Relaxed structures from a DFT study of the Ca vacancy on Ca-terminated CrB-type CaSi(010)

They can include metastable forms and reference structures, such as a clean host or a free molecule. Learned potentials proposed many of the starting structures, and made any amorphous part.

A slab (Ca31Si32), relaxed in r2SCAN with the first 16 atoms held:
63
Lattice="7.802 -9.0873 0 7.802 9.0873 0 0 0 23" pbc="T T F"
Ca 6.827 -6.815 6.5
Ca 2.926 -2.272 6.5
Ca 6.827 -2.272 6.5
Ca 10.728 -2.272 6.5
Ca 2.926 2.272 6.5
Ca 6.827 2.272 6.5
Ca 10.728 2.272 6.5
Ca 6.827 6.815 6.5
Si 4.876 -4.544 7.246
Si 8.777 -4.544 7.246
Si 0.975 0 7.246
Si 4.876 0 7.246
Si 8.777 0 7.246
Si 12.678 0 7.246
Si 4.876 4.544 7.246
Si 8.777 4.544 7.246
Si 6.829 -4.544 8.699
Si 10.726 -4.544 8.699
Si 2.921 0 8.714
Si 6.828 0.001 8.7
Si 10.727 0 8.7
Si 14.633 0 8.714
Si 6.829 4.545 8.699
Si 10.726 4.544 8.699
Ca 4.87 -2.266 9.446
Ca 8.777 -2.267 9.442
Ca 12.685 -2.266 9.446
Ca 4.87 2.267 9.446
Ca 8.777 2.267 9.442
Ca 12.685 2.265 9.446
Ca 8.777 -6.82 9.464
Ca 8.777 6.82 9.464
Ca 6.836 -4.526 11.816
Ca 10.716 -4.525 11.817
Ca 6.803 0.001 11.828
Ca 10.749 0 11.83
Ca 6.836 4.527 11.818
Ca 10.717 4.525 11.816
Ca 2.839 0.001 11.956
Ca 14.717 -0.001 11.956
Si 8.777 -6.748 12.578
Si 4.873 -2.281 12.552
Si 12.681 -2.28 12.553
Si 8.776 -2.248 12.589
Si 8.776 2.249 12.59
Si 4.873 2.282 12.552
Si 12.681 2.281 12.551
Si 8.777 6.749 12.579
Si 6.814 -6.767 14.025
Si 2.938 -2.321 14.025
Si 6.808 -2.248 14.046
Si 10.744 -2.248 14.047
Si 6.808 2.25 14.047
Si 10.744 2.248 14.046
Si 2.937 2.321 14.025
Si 6.815 6.766 14.025
Ca 4.876 -4.544 14.717
Ca 8.775 -4.537 14.719
Ca 4.785 0.001 14.749
Ca 8.775 0.001 14.724
Ca 12.768 0 14.749
Ca 4.874 4.544 14.719
Ca 8.778 4.537 14.718
